Relaxed surfaces of Ca3SiO5 (R3m)

Miller indices refer to the conventional cell with roughly a = 7.2 Å, c = 25.5 Å. A slab's termination, or an adsorbate's site, needn't be the most stable one. Unless it was free, the lattice is the bulk crystal's, which may come from another functional.

A (10-11) slab (36 Ca, 60 O and 12 Si atoms), relaxed in r2SCAN with the first 44 atoms held:
108
Lattice="9.3343 0 0 -3.9049 13.1621 0 0 0 27.0062" pbc="T T F"
Si 7.775 4.494 11.828
Si 1.156 11.075 11.828
O 4.107 2.156 11.911
O -2.512 8.737 11.911
Ca 6.405 1.208 12.037
Ca -0.215 7.789 12.037
O 6.322 5.093 12.214
O -0.298 11.674 12.214
Ca 0.415 1.567 12.268
Ca 1.904 5.178 12.268
Ca 3.129 8.148 12.268
Ca 4.619 11.759 12.268
O 7.894 2.996 12.457
O -0.419 5.472 12.457
O 1.274 9.577 12.457
O 2.296 12.053 12.457
O 4.054 6.029 12.815
O -2.566 12.61 12.815
Ca 3.402 0.526 13.508
O 8.099 0.509 13.498
Ca 4.757 3.809 13.508
O 1.48 7.09 13.498
Ca 6.117 7.107 13.508
Ca -1.863 10.39 13.508
O 5.489 1.586 14.19
O -1.131 8.167 14.19
O 1.479 1.809 14.334
O 2.488 4.256 14.334
O 4.193 8.39 14.334
O 5.202 10.837 14.334
Ca 7.63 2.441 14.74
Ca -0.215 6.051 14.74
Ca 1.011 9.022 14.74
Ca 2.5 12.632 14.74
Ca 3.129 6.41 14.97
Ca -3.49 12.991 14.97
Si 1.636 3.175 15.212
Si 4.351 9.757 15.212
O 0.148 3.789 15.607
O 2.863 10.37 15.607
O 5.804 3.863 15.654
O 6.822 6.33 15.654
O -0.815 10.444 15.654
O 0.202 12.911 15.654
O 8.105 4.074 7.523
Ca 2.084 0.424 7.735
Ca 4.427 7.162 7.853
O -0.454 11.968 7.942
O 0.044 1.084 8.263
O 2.411 8.211 8.321
O 5.717 5.661 8.439
O 1.093 5.77 8.442
Ca -1.335 6.01 8.452
Ca 6.369 3.48 8.646
O 3.607 12.192 8.553
Ca 0.362 3.56 8.842
Ca -0.436 9.997 8.939
Ca 1.33 12.909 8.908
Si 8.223 0.374 9.185
Si 1.508 7.126 9.205
Ca 3.311 10.109 9.263
O 5.508 8.246 9.432
O 3.211 1.106 9.599
O 6.888 1.307 9.555
O 0.078 7.864 9.644
O 4.197 3.622 9.745
O -2.419 10.444 9.948
O 7.947 4.438 10.212
O 1.31 10.981 10.181
Si 3.321 2.509 10.513
O 2.453 6.781 10.519
O 9.023 0.045 10.588
Ca 4.807 5.659 10.563
Si 5.982 9.271 10.601
Ca -1.894 12.458 10.71
O 1.793 3.011 10.882
O 4.51 9.813 11.154
O 1.382 7.298 16.199
O 8.493 0.875 16.438
Ca -1.871 8.394 16.458
O 5.2 9.356 16.548
Si -0.678 11.835 16.541
Ca 4.666 1.87 16.564
O 2.467 2.798 16.562
Si 6.047 5.196 16.585
O -2.149 12.501 16.85
O 4.62 5.906 17.023
O 6.136 0.178 17.193
Ca 2.186 11.062 17.714
Si 7.631 0.374 17.751
Si 1.449 7.572 17.822
Ca 0.838 1.762 17.937
O 7.006 4.876 17.88
Ca -0.062 5.124 18.012
Ca 5.975 10.977 17.961
O -0.105 11.246 17.992
O -0.162 7.688 18.162
Ca 4.542 7.886 18.184
O 2.313 8.876 18.283
O 4.149 12.039 18.287
Ca 3.046 4.221 18.351
O 2.077 6.275 18.52
O 4.682 2.815 18.615
O 6.62 9.043 18.802
O 7.965 1.465 18.884
O 0.957 3.586 18.965
Ca 6.609 3.136 19.248
Ca -0.681 9.446 19.286
